Relaxed structures from a DFT study of these cases:
- HfI4 adsorbed on a full inhibitor layer of acetylacetone (enol) (bound by Hacac + NH2* → C5H7O2* + NH3; 3.4 per nm²) on amorphous Si3N4 with 4.3 NH2 and 4.3 NH per nm²
- the reaction [C5H7O2]* + HfI4 → I* + [C5H7O2]HfI3 at a full inhibitor layer of acetylacetone (enol) (bound by Hacac + NH2* → C5H7O2* + NH3; 3.4 per nm²) on amorphous Si3N4 with 4.3 NH2 and 4.3 NH per nm²
- the reaction N-H* + HfI4 → N-HfI3* + HI at a full inhibitor layer of acetylacetone (enol) (bound by Hacac + NH2* → C5H7O2* + NH3; 3.4 per nm²) on amorphous Si3N4 with 4.3 NH2 and 4.3 NH per nm²
- HfI4 adsorbed on a full inhibitor layer of acetylacetone (enol) (bound by Hacac + NH2* → C5H7O2* + NH3; 3.4 per nm²), less one molecule per cell, on amorphous Si3N4 with 4.3 NH2 and 4.3 NH per nm²
- the reaction [C5H7O2]* + HfI4 → I* + [C5H7O2]HfI3 at a full inhibitor layer of acetylacetone (enol) (bound by Hacac + NH2* → C5H7O2* + NH3; 3.4 per nm²), less one molecule per cell, on amorphous Si3N4 with 4.3 NH2 and 4.3 NH per nm²
- the reaction N-H* + HfI4 → N-HfI3* + HI at a full inhibitor layer of acetylacetone (enol) (bound by Hacac + NH2* → C5H7O2* + NH3; 3.4 per nm²), less one molecule per cell, on amorphous Si3N4 with 4.3 NH2 and 4.3 NH per nm²

They can include metastable forms and reference structures, such as a clean host or a free molecule. Learned potentials proposed many of the starting structures, and made any amorphous part.

A slab (C15H43HfI4N43O6Si31), relaxed in r2SCAN+rVV10 with the first 39 atoms held:
143
Lattice="10.7284 0 0 0.5929 10.8538 0 0 0 30" pbc="T T F"
H 2.188 4.547 6
H 5.754 2.33 6.18
H 10.494 4.261 6.169
H 3.997 7.335 6.398
H 6.981 8.052 6.417
H 3.483 2.948 6.589
H 6.258 10.457 6.727
H 5.228 4.859 6.786
Si 1.007 4.577 6.898
H 1.956 8.568 7.009
H 10.335 1.802 7.178
N 3.734 6.919 7.282
Si 5.192 1.868 7.478
N 3.711 2.662 7.536
N 8.811 6.255 7.483
H 2.967 10.382 7.474
N 5.474 0.144 7.553
H 8.732 0.884 7.606
H 11.187 8.916 7.608
N 0.959 6.191 7.706
Si 7.428 7.49 7.714
N 8.138 0.096 7.828
Si 4.791 5.75 7.882
Si 2.231 7.385 7.867
N 10.335 8.554 8.019
N 1.193 3.546 8.275
Si 10.277 6.88 8.401
N 3.258 10.443 8.433
Si 10.619 2.415 8.501
N 6.178 6.616 8.522
Si 6.697 0.455 8.707
N 6.376 2.136 8.839
Si 2.889 3.427 8.774
Si 9.291 9.658 8.783
Si 8.696 4.95 8.914
N 7.897 8.588 8.904
N 9.094 3.269 8.985
N 3.942 4.813 9.137
N 2.371 7.853 9.543
N 0.549 1.137 9.547
Si 2.267 0.796 9.613
Si 3.49 9.26 9.631
Si 7.499 3.024 9.843
N 9.781 5.977 9.792
N 7.275 4.738 9.894
N 3.065 2.271 10.01
N 4.984 8.626 10.003
Si 6.642 8.922 10.038
Si 6.427 6.197 10.218
N 7.106 10.534 10.335
N 9.651 10.544 10.297
Si 3.936 5.089 10.829
N 3.429 10.561 10.805
Si 10.535 0.265 10.876
Si 1.971 7.074 11.105
N 7.034 7.591 11.103
N 5.016 6.284 11.249
N 2.316 5.344 11.313
N 7.795 2.446 11.456
Si 10.018 5.766 11.451
Si 8.435 10.361 11.497
Si 3.667 2.449 11.627
N 4.648 3.787 11.603
Si 4.723 7.947 11.626
N 0.979 9.685 11.596
N 0.388 7.056 11.742
N 10.505 4.123 11.795
N 3.048 7.996 12.14
N 4.74 1.264 12.234
N 10.502 1.362 12.241
Si 9.429 2.771 12.289
Si 1.418 4.245 12.334
N 8.985 8.875 12.302
Si 4.385 10.706 12.255
Si 10.651 8.579 12.407
H 5.138 3.977 12.477
N 8.707 6.037 12.537
Si 7.954 7.544 12.518
Si 6.463 1.753 12.556
N 2.22 2.721 12.607
N 5.264 9.282 12.593
Si 2.145 9.36 12.838
N 7.389 0.368 12.899
Si 1.277 1.377 13.173
N 2.938 10.839 13.307
H 8.875 5.6 13.439
H 5.8 9.291 13.455
H 7.756 10.633 13.696
N 6.198 2.862 13.83
N 9.063 3.138 13.919
O 1.187 4.913 13.856
H 3.603 6.212 13.901
N 0.867 8.798 13.863
O 7.183 7.854 13.953
H 6.338 5.358 14.072
H 7.049 3.275 14.199
H 3.798 4.5 14.277
H 9.645 3.826 14.388
H 8.896 2.358 14.538
H 5.613 2.512 14.579
H 0.962 8.086 14.576
O 0.693 1.613 14.726
C 3.393 5.444 14.654
C 1.926 5.354 14.864
H 9.637 0.205 15.039
C 6.644 5.786 15.029
C 6.568 7.259 14.978
H 7.677 5.478 15.222
O 6.283 10.221 15.159
O 9.79 5.539 15.442
H 3.244 1.257 15.484
H 2.852 2.967 15.614
H 3.899 5.71 15.579
H 8.129 0.834 15.8
H 6.023 5.381 15.822
C 1.22 1.647 15.933
C 5.927 7.997 15.924
C 9.079 0.312 15.962
C 1.342 5.711 16.042
C 5.805 9.439 15.99
C 2.659 1.987 16.055
C 10.646 5.705 16.316
H 9.381 10.175 16.335
H 5.479 7.437 16.734
H 2.005 6 16.849
H 3.929 9.903 16.867
C 0.429 1.427 17.036
C 9.815 0.976 17.065
H 2.991 1.988 17.091
C 4.99 9.969 17.137
H 4.644 0.159 17.321
I 6.615 2.957 17.596
C 10.238 5.908 17.749
H 9.157 6.008 17.824
H 0.866 1.639 18.004
H 5.134 9.391 18.05
O 9.195 1.081 18.171
H 10.724 6.785 18.179
H 10.558 5.046 18.343
I 8.308 9.172 19.116
Hf 7.547 1.052 19.419
I 5.06 0.917 20.59
I 8.926 2.036 21.502

A slab (C15H43N43O6Si31), relaxed in r2SCAN+rVV10 with the first 39 atoms held:
138
Lattice="10.7284 0 0 0.5929 10.8538 0 0 0 27.5" pbc="T T F"
H 2.188 4.547 6
H 5.754 2.33 6.18
H 10.494 4.261 6.169
H 3.997 7.335 6.398
H 6.981 8.052 6.417
H 3.483 2.948 6.589
H 6.258 10.457 6.727
H 5.228 4.859 6.786
Si 1.007 4.577 6.898
H 1.956 8.568 7.009
H 10.335 1.802 7.178
N 3.734 6.919 7.282
Si 5.192 1.868 7.478
N 3.711 2.662 7.536
N 8.811 6.255 7.483
H 2.967 10.382 7.474
N 5.474 0.144 7.553
H 8.732 0.884 7.605
H 11.187 8.916 7.608
N 0.959 6.191 7.706
Si 7.428 7.49 7.714
N 8.138 0.096 7.828
Si 4.791 5.75 7.882
Si 2.231 7.385 7.867
N 10.335 8.554 8.019
N 1.193 3.546 8.275
Si 10.277 6.88 8.401
N 3.258 10.443 8.433
Si 10.619 2.415 8.501
N 6.178 6.616 8.522
Si 6.697 0.455 8.707
N 6.376 2.136 8.839
Si 2.889 3.427 8.774
Si 9.291 9.658 8.783
Si 8.696 4.95 8.914
N 7.897 8.588 8.904
N 9.094 3.269 8.985
N 3.942 4.813 9.137
N 2.371 7.853 9.543
N 0.548 1.138 9.549
Si 2.267 0.796 9.614
Si 3.491 9.26 9.63
Si 7.498 3.025 9.843
N 9.781 5.976 9.792
N 7.275 4.739 9.894
N 3.068 2.27 10.008
N 4.986 8.624 10.004
Si 6.643 8.921 10.039
Si 6.425 6.196 10.217
N 7.106 10.533 10.337
N 9.651 10.54 10.3
Si 3.935 5.09 10.829
N 3.432 10.561 10.803
Si 10.535 0.266 10.881
Si 1.969 7.076 11.104
N 7.042 7.586 11.1
N 2.314 5.345 11.312
N 5.016 6.285 11.251
N 7.791 2.453 11.457
Si 10.018 5.765 11.451
Si 8.435 10.358 11.499
Si 3.661 2.45 11.629
N 4.644 3.789 11.608
Si 4.718 7.949 11.625
N 0.979 9.685 11.597
N 0.385 7.056 11.742
N 10.501 4.122 11.797
N 3.046 7.997 12.139
N 4.739 1.267 12.237
N 10.497 1.362 12.246
Si 9.427 2.768 12.292
Si 1.416 4.239 12.331
N 8.982 8.875 12.316
Si 4.382 10.707 12.257
Si 10.651 8.58 12.411
H 5.127 3.984 12.483
N 8.709 6.032 12.545
Si 7.955 7.538 12.515
Si 6.462 1.755 12.552
N 2.214 2.718 12.601
N 5.266 9.282 12.592
Si 2.146 9.365 12.84
N 7.393 0.373 12.895
Si 1.267 1.38 13.198
N 2.94 10.84 13.305
H 8.928 5.64 13.458
H 5.791 9.29 13.461
H 3.608 6.13 13.742
H 7.783 10.649 13.705
N 6.211 2.861 13.837
N 9.065 3.103 13.939
O 1.185 4.913 13.854
N 0.87 8.797 13.861
O 7.165 7.823 13.953
H 6.305 5.331 14.122
H 7.088 3.229 14.204
H 9.653 3.802 14.383
H 3.784 4.503 14.403
H 9.041 2.28 14.527
H 5.616 2.505 14.574
C 3.387 5.501 14.61
H 0.966 8.105 14.592
H 9.598 0.058 14.85
O 0.733 1.621 14.752
C 1.917 5.449 14.815
C 6.587 7.244 14.999
C 6.644 5.768 15.063
H 7.681 5.455 15.22
O 6.324 10.209 15.153
H 3.4 1.717 15.279
O 9.778 5.599 15.4
H 3.885 5.923 15.479
C 1.399 1.338 15.893
H 2.549 3.12 15.942
H 6.04 5.38 15.88
C 9.872 10.821 15.886
C 1.329 5.923 15.95
C 6 8 15.97
C 5.925 9.443 16.036
H 9.125 10.033 15.975
C 2.701 2.044 16.057
H 8.827 0.918 16.189
C 10.635 5.929 16.228
H 1.986 6.318 16.715
C 0.911 0.49 16.821
H 5.576 7.452 16.802
C 11.025 10.516 16.803
H 3.14 1.843 17.032
H 4.185 10.023 17.101
C 5.268 10.012 17.268
H 5.011 0.182 17.42
C 10.225 6.395 17.595
O 10.949 9.587 17.603
H 1.528 0.321 17.695
H 10.372 7.479 17.661
H 9.175 6.165 17.765
H 5.458 9.412 18.158
H 10.845 5.941 18.37

A slab (C15H43N43O6Si31), relaxed in r2SCAN+rVV10 with the first 39 atoms held:
138
Lattice="10.7284 0 0 0.5929 10.8538 0 0 0 27.5" pbc="T T F"
H 2.188 4.547 6
H 5.754 2.33 6.18
H 10.494 4.261 6.169
H 3.997 7.335 6.398
H 6.981 8.052 6.417
H 3.483 2.948 6.589
H 6.258 10.457 6.727
H 5.228 4.859 6.786
Si 1.007 4.577 6.898
H 1.956 8.568 7.009
H 10.335 1.802 7.178
N 3.734 6.919 7.282
Si 5.192 1.868 7.478
N 3.711 2.662 7.536
N 8.811 6.255 7.483
H 2.967 10.382 7.474
N 5.474 0.144 7.553
H 8.732 0.884 7.605
H 11.187 8.916 7.608
N 0.959 6.191 7.706
Si 7.428 7.49 7.714
N 8.138 0.096 7.828
Si 4.791 5.75 7.882
Si 2.231 7.385 7.867
N 10.335 8.554 8.019
N 1.193 3.546 8.275
Si 10.277 6.88 8.401
N 3.258 10.443 8.433
Si 10.619 2.415 8.501
N 6.178 6.616 8.522
Si 6.697 0.455 8.707
N 6.376 2.136 8.839
Si 2.889 3.427 8.774
Si 9.291 9.658 8.783
Si 8.696 4.95 8.914
N 7.897 8.588 8.904
N 9.094 3.269 8.985
N 3.942 4.813 9.137
N 2.371 7.853 9.543
N 0.536 1.125 9.546
Si 2.256 0.796 9.61
Si 3.486 9.263 9.633
Si 7.5 3.029 9.84
N 9.793 5.967 9.79
N 7.274 4.742 9.889
N 3.063 2.267 10.003
N 4.986 8.641 10.015
Si 6.645 8.922 10.041
Si 6.428 6.2 10.213
N 9.652 10.49 10.319
N 7.111 10.533 10.355
Si 3.938 5.092 10.826
N 3.42 10.567 10.803
Si 10.53 0.248 10.889
Si 1.965 7.07 11.106
N 7.051 7.587 11.091
N 5.016 6.291 11.238
N 2.317 5.34 11.313
N 7.797 2.469 11.452
Si 10.024 5.756 11.455
Si 8.432 10.317 11.526
Si 3.672 2.446 11.616
N 4.654 3.785 11.588
Si 4.7 7.949 11.623
N 0.974 9.683 11.645
N 11.109 7.051 11.746
N 10.519 4.122 11.808
N 3.037 7.984 12.141
N 4.751 1.264 12.226
N 10.505 1.361 12.235
Si 4.394 10.698 12.243
Si 9.439 2.765 12.291
Si 1.431 4.234 12.34
H 5.167 3.984 12.445
Si 10.658 8.561 12.444
N 8.978 8.846 12.385
Si 6.475 1.76 12.544
N 8.722 6.03 12.542
Si 7.926 7.515 12.525
N 2.227 2.706 12.594
N 5.282 9.272 12.598
N 7.364 0.35 12.889
Si 2.158 9.343 12.871
Si 1.279 1.368 13.182
H 8.524 5.312 13.23
N 2.955 10.83 13.314
H 5.272 9.042 13.593
H 7.659 0.071 13.815
N 6.232 2.879 13.818
H 3.743 5.981 13.775
N 9.061 3.139 13.92
O 1.254 4.882 13.895
O 6.982 7.575 13.924
N 0.889 8.755 13.896
H 3.853 4.25 14.114
H 7.087 3.284 14.195
H 9.7 3.777 14.393
H 8.965 2.319 14.518
H 5.577 2.608 14.537
C 3.553 5.214 14.53
H 1.037 8.014 14.57
O 0.724 1.656 14.719
C 2.107 5.173 14.867
H 9.305 6.97 15.008
O 4.357 8.179 15.022
H 9.248 8.737 15.106
C 7.344 7.8 15.186
H 4.164 5.433 15.402
H 3.197 1.001 15.544
C 8.802 7.812 15.486
O 8.979 0.603 15.575
C 1.139 1.297 15.927
O 10.072 4.948 15.975
H 2.777 2.634 16.076
C 1.667 5.426 16.135
C 4.996 8.176 16.075
C 2.571 1.572 16.237
C 6.429 8.026 16.176
C 9.624 0.373 16.595
C 0.313 5.323 16.63
H 8.978 7.755 16.558
C 0.282 0.742 16.823
H 2.43 5.708 16.851
H 6.848 8.129 17.17
H 3.201 8.508 17.191
H 2.821 1.304 17.261
C 4.261 8.357 17.388
H 8.548 10.203 17.467
H 0.692 0.505 17.797
C 9.552 10.507 17.753
H 4.662 9.213 17.935
H 4.4 7.48 18.027
C 10.859 5.702 18.088
H 10.137 9.636 18.057
H 9.801 5.689 18.341
H 0.555 6.689 18.289
H 8.906 0.321 18.617
H 0.661 4.991 18.726

A slab (C15H42HfI3N43O6Si31), relaxed in r2SCAN+rVV10 with the first 39 atoms held:
141
Lattice="10.7284 0 0 0.5929 10.8538 0 0 0 30" pbc="T T F"
H 2.188 4.547 6
H 5.754 2.33 6.18
H 10.494 4.261 6.169
H 3.997 7.335 6.398
H 6.981 8.052 6.417
H 3.483 2.948 6.589
H 6.258 10.457 6.727
H 5.228 4.859 6.786
Si 1.007 4.577 6.898
H 1.956 8.568 7.009
H 10.335 1.802 7.178
N 3.734 6.919 7.282
Si 5.192 1.868 7.478
N 3.711 2.662 7.536
N 8.811 6.255 7.483
H 2.967 10.382 7.474
N 5.474 0.144 7.553
H 8.732 0.884 7.606
H 11.187 8.916 7.608
N 0.959 6.191 7.706
Si 7.428 7.49 7.714
N 8.138 0.096 7.828
Si 4.791 5.75 7.882
Si 2.231 7.385 7.867
N 10.335 8.554 8.019
N 1.193 3.546 8.275
Si 10.277 6.88 8.401
N 3.258 10.443 8.433
Si 10.619 2.415 8.501
N 6.178 6.616 8.522
Si 6.697 0.455 8.707
N 6.376 2.136 8.839
Si 2.889 3.427 8.774
Si 9.291 9.658 8.783
Si 8.696 4.95 8.914
N 7.897 8.588 8.904
N 9.094 3.269 8.985
N 3.942 4.813 9.137
N 2.371 7.853 9.543
Si 2.275 0.803 9.612
N 0.553 1.142 9.554
Si 3.494 9.264 9.635
Si 7.503 3.029 9.825
N 9.783 5.974 9.788
N 7.27 4.736 9.889
N 3.077 2.283 10.019
N 4.992 8.63 10.005
Si 6.649 8.916 10.044
Si 6.422 6.197 10.215
N 7.104 10.534 10.342
N 9.653 10.539 10.307
Si 3.907 5.108 10.825
N 3.47 10.582 10.792
Si 10.555 0.241 10.884
Si 1.951 7.09 11.11
N 7.054 7.574 11.091
N 5.005 6.291 11.238
N 2.293 5.349 11.349
N 7.789 2.455 11.44
Si 10.009 5.75 11.446
N 1.011 9.642 11.541
Si 8.432 10.353 11.507
Si 3.639 2.461 11.65
Si 4.709 7.956 11.622
N 4.618 3.818 11.655
N 10.479 4.08 11.735
N 11.096 7.053 11.747
N 3.046 7.999 12.129
Si 4.418 10.706 12.249
N 4.754 1.304 12.267
N 10.522 1.328 12.267
Si 9.417 2.717 12.284
Si 1.367 4.219 12.324
N 8.971 8.877 12.336
Si 10.651 8.591 12.415
Si 6.485 1.778 12.528
N 8.703 6.025 12.537
Si 7.932 7.534 12.53
N 2.197 2.723 12.622
H 4.855 4.162 12.576
N 5.31 9.281 12.587
Si 2.161 9.366 12.84
N 7.39 0.397 12.888
Si 1.282 1.348 13.24
N 2.974 10.83 13.283
H 8.771 5.474 13.388
H 6.569 3.913 13.468
H 5.268 9.047 13.589
N 0.89 8.788 13.828
H 7.893 10.748 13.761
N 6.43 2.979 13.855
N 9.096 3.038 13.926
O 0.926 4.797 13.89
O 7.036 7.62 13.936
H 3.003 6.627 13.963
H 5.54 2.975 14.35
H 9.98 3.423 14.271
H 3.47 4.956 14.314
C 2.916 5.817 14.696
O 0.879 1.524 14.843
H 0.738 8.936 14.817
H 3.376 2.485 14.896
C 1.496 5.461 14.869
H 9.136 9.259 14.931
H 9.475 7.533 14.98
O 4.421 8.329 15.005
C 7.399 8.062 15.156
C 8.838 8.316 15.399
Hf 8.038 3.159 15.65
H 3.37 6.148 15.622
O 9.385 4.868 15.762
C 1.783 1.437 15.854
C 2.85 2.475 15.854
H 2.393 3.458 15.988
C 0.81 5.832 16.011
C 5.058 8.32 16.062
C 6.496 8.293 16.139
I 6.587 0.792 16.289
C 10.204 5.579 16.419
O 11.237 9.913 16.392
H 9.049 8.433 16.457
H 3.574 2.312 16.648
I 6.008 4.826 16.648
H 1.393 6.421 16.706
C 1.695 0.567 16.886
H 6.921 8.53 17.106
H 3.256 8.378 17.206
C 1.303 10.397 17.191
C 4.33 8.387 17.377
H 2.439 0.729 17.657
C 9.761 6.143 17.727
H 8.682 6.29 17.724
I 9.527 2.46 17.928
H 4.606 9.309 17.897
H 10.287 7.064 17.972
H 4.625 7.554 18.021
H 9.981 5.392 18.494
C 1.29 9.941 18.633
H 0.76 8.995 18.722
H 2.294 9.855 19.05
H 0.756 10.693 19.221

A slab (C15H43N43O6Si31), relaxed in r2SCAN+rVV10 with the first 39 atoms held:
138
Lattice="10.7284 0 0 0.5929 10.8538 0 0 0 27.5" pbc="T T F"
H 2.188 4.547 6
H 5.754 2.33 6.18
H 10.494 4.261 6.169
H 3.997 7.335 6.398
H 6.981 8.052 6.417
H 3.483 2.948 6.589
H 6.258 10.457 6.727
H 5.228 4.859 6.786
Si 1.007 4.577 6.898
H 1.956 8.568 7.009
H 10.335 1.802 7.178
N 3.734 6.919 7.282
Si 5.192 1.868 7.478
N 3.711 2.662 7.536
N 8.811 6.255 7.483
H 2.967 10.382 7.474
N 5.474 0.144 7.553
H 8.732 0.884 7.605
H 11.187 8.916 7.608
N 0.959 6.191 7.706
Si 7.428 7.49 7.714
N 8.138 0.096 7.828
Si 4.791 5.75 7.882
Si 2.231 7.385 7.867
N 10.335 8.554 8.019
N 1.193 3.546 8.275
Si 10.277 6.88 8.401
N 3.258 10.443 8.433
Si 10.619 2.415 8.501
N 6.178 6.616 8.522
Si 6.697 0.455 8.707
N 6.376 2.136 8.839
Si 2.889 3.427 8.774
Si 9.291 9.658 8.783
Si 8.696 4.95 8.914
N 7.897 8.588 8.904
N 9.094 3.269 8.985
N 3.942 4.813 9.137
N 2.371 7.853 9.543
N 0.544 1.134 9.548
Si 2.263 0.794 9.614
Si 3.49 9.261 9.632
Si 7.497 3.028 9.844
N 9.783 5.975 9.791
N 7.273 4.742 9.889
N 3.07 2.267 10.003
N 4.984 8.626 10.009
Si 6.642 8.925 10.039
Si 6.427 6.199 10.216
N 7.11 10.534 10.341
N 9.654 10.519 10.303
Si 3.941 5.088 10.828
N 3.423 10.559 10.807
Si 10.531 0.262 10.884
Si 1.971 7.073 11.104
N 7.04 7.592 11.102
N 2.318 5.342 11.307
N 5.018 6.285 11.254
Si 10.019 5.761 11.449
N 7.785 2.467 11.459
Si 8.438 10.335 11.506
Si 3.668 2.446 11.621
N 4.652 3.785 11.602
Si 4.72 7.95 11.632
N 0.971 9.685 11.618
N 0.387 7.049 11.742
N 10.502 4.122 11.801
N 3.046 7.99 12.143
N 4.739 1.263 12.233
N 10.501 1.367 12.239
Si 9.422 2.764 12.3
Si 1.42 4.235 12.316
N 8.985 8.858 12.335
Si 4.377 10.705 12.262
Si 10.654 8.567 12.422
H 5.138 3.978 12.476
N 8.701 6.021 12.533
Si 7.949 7.527 12.519
Si 6.466 1.743 12.552
N 2.218 2.719 12.586
N 5.256 9.281 12.604
Si 2.145 9.357 12.847
N 7.382 0.354 12.875
Si 1.268 1.388 13.191
N 2.928 10.84 13.313
H 8.862 5.564 13.425
H 5.796 9.305 13.465
O 1.208 4.922 13.849
H 3.7 5.944 13.787
H 8.063 10.784 13.789
N 6.22 2.83 13.855
N 9.07 3.089 13.949
O 7.127 7.782 13.947
N 0.882 8.758 13.875
H 7.109 3.169 14.226
H 6.333 5.28 14.193
H 9.682 3.776 14.378
H 3.79 4.286 14.383
H 9.074 2.25 14.532
H 1.012 7.995 14.528
H 5.64 2.439 14.587
C 3.448 5.295 14.632
O 0.792 1.73 14.742
C 1.978 5.312 14.841
C 6.653 7.203 15.042
C 6.721 5.726 15.11
H 7.762 5.41 15.22
O 6.253 10.161 15.177
O 9.055 0.474 15.411
O 9.856 5.648 15.472
H 3.971 5.652 15.515
H 3.297 1.159 15.61
C 1.194 1.162 15.888
H 6.162 5.342 15.961
C 1.427 5.716 16.028
C 6.158 7.958 16.064
C 6.084 9.403 16.131
H 9.052 9.038 16.246
C 10.393 10.708 16.159
C 2.565 1.548 16.327
H 2.648 2.639 16.331
C 10.743 5.777 16.317
C 0.399 0.309 16.57
H 10.736 8.651 16.696
H 2.117 5.973 16.821
C 9.942 9.397 16.761
H 5.843 7.412 16.945
H 2.796 1.162 17.318
H 5.242 0.205 17.466
C 5.765 9.974 17.497
H 1.415 10.707 17.458
C 10.356 5.982 17.767
H 9.373 6.448 17.82
H 9.716 9.54 17.823
H 4.754 9.681 17.794
H 10.295 4.998 18.242
H 0.359 6.57 18.321
H 6.45 9.578 18.25

A slab (C15H43HfI4N43O6Si31), relaxed in r2SCAN+rVV10 with the first 39 atoms held:
143
Lattice="10.7284 0 0 0.5929 10.8538 0 0 0 30" pbc="T T F"
H 2.188 4.547 6
H 5.754 2.33 6.18
H 10.494 4.261 6.169
H 3.997 7.335 6.398
H 6.981 8.052 6.418
H 3.483 2.948 6.589
H 6.258 10.457 6.727
H 5.228 4.859 6.786
Si 1.007 4.577 6.898
H 1.956 8.568 7.009
H 10.335 1.802 7.178
N 3.734 6.919 7.282
Si 5.192 1.868 7.478
N 3.711 2.662 7.536
N 8.811 6.255 7.483
H 2.967 10.382 7.474
N 5.474 0.144 7.553
H 8.732 0.884 7.606
H 11.187 8.916 7.608
N 0.959 6.191 7.706
Si 7.428 7.49 7.714
N 8.138 0.096 7.828
Si 4.791 5.75 7.882
Si 2.231 7.385 7.867
N 10.335 8.554 8.019
N 1.193 3.546 8.275
Si 10.277 6.88 8.401
N 3.258 10.443 8.433
Si 10.619 2.415 8.501
N 6.178 6.616 8.522
Si 6.697 0.455 8.707
N 6.376 2.136 8.839
Si 2.889 3.427 8.774
Si 9.291 9.658 8.783
Si 8.696 4.95 8.914
N 7.897 8.588 8.904
N 9.094 3.269 8.985
N 3.942 4.813 9.137
N 2.371 7.853 9.543
Si 2.257 0.793 9.617
N 0.535 1.137 9.567
Si 3.487 9.26 9.634
Si 7.499 3.03 9.835
N 9.793 5.967 9.787
N 7.272 4.741 9.886
N 3.065 2.264 10.003
N 4.981 8.63 10.014
Si 6.638 8.922 10.034
Si 6.423 6.198 10.214
N 7.107 10.531 10.341
N 9.653 10.507 10.318
Si 3.935 5.09 10.825
N 3.419 10.558 10.809
Si 10.527 0.263 10.908
Si 1.969 7.077 11.108
N 7.031 7.594 11.093
N 5.015 6.283 11.248
N 2.316 5.346 11.307
N 7.799 2.464 11.445
Si 10.032 5.759 11.447
Si 8.431 10.327 11.512
Si 3.669 2.443 11.618
N 4.649 3.783 11.59
Si 4.724 7.945 11.638
N 0.958 9.686 11.642
N 11.109 7.061 11.737
N 10.519 4.118 11.794
N 3.047 7.994 12.147
N 4.745 1.258 12.227
N 10.5 1.371 12.28
Si 9.429 2.78 12.284
Si 1.431 4.24 12.334
Si 4.381 10.701 12.258
Si 10.636 8.563 12.447
N 8.952 8.845 12.379
Si 6.472 1.753 12.526
H 5.137 3.981 12.462
N 8.714 6.016 12.511
Si 7.918 7.495 12.521
N 2.226 2.714 12.592
N 5.269 9.281 12.61
N 7.425 0.394 12.879
Si 2.139 9.35 12.86
Si 1.289 1.385 13.226
H 8.66 5.382 13.298
N 2.94 10.828 13.314
H 5.783 9.257 13.487
H 3.789 5.822 13.729
H 7.847 10.706 13.721
N 6.193 2.854 13.807
O 1.228 4.932 13.85
N 9.022 3.22 13.899
O 6.943 7.528 13.868
N 0.876 8.752 13.89
H 7.016 3.294 14.201
H 9.695 3.832 14.359
H 8.842 2.441 14.521
H 5.518 2.564 14.5
H 3.762 4.218 14.465
H 1.002 7.991 14.547
H 6.154 5.24 14.617
C 3.485 5.265 14.62
C 2.017 5.377 14.818
C 6.982 7.115 15.144
O 6.797 10.044 15.094
H 7.818 5.173 15.223
C 6.845 5.653 15.35
H 4.021 5.661 15.48
O 9.907 5.661 15.538
I 0.786 1.816 15.628
H 4.369 9.175 15.592
C 1.495 5.927 15.947
H 2.621 9.108 15.957
C 7.23 9.417 16.069
H 4.707 0.442 16.172
C 10.815 6.095 16.248
C 7.118 7.981 16.178
H 6.504 5.43 16.361
C 3.626 9.167 16.387
H 2.201 6.278 16.688
H 5.766 2.519 16.76
C 4.001 0.559 16.981
H 3.76 8.287 17.022
H 7.222 0.359 17.079
H 4.466 3.69 17.118
H 7.204 7.545 17.165
C 7.884 10.135 17.21
C 3.685 10.393 17.225
H 10.802 7.94 17.329
H 8.94 9.851 17.262
C 5.009 2.813 17.484
C 10.517 6.894 17.49
C 4.018 1.729 17.74
H 9.457 6.846 17.728
H 7.446 9.844 18.167
O 2.824 10.438 18.189
H 0.377 6.539 18.338
H 5.487 3.101 18.422
O 3.173 1.958 18.674
I 0.198 3.302 19.3
Hf 1.592 0.95 19.55
I 10.69 10.205 19.926
I 2.855 0.685 21.904
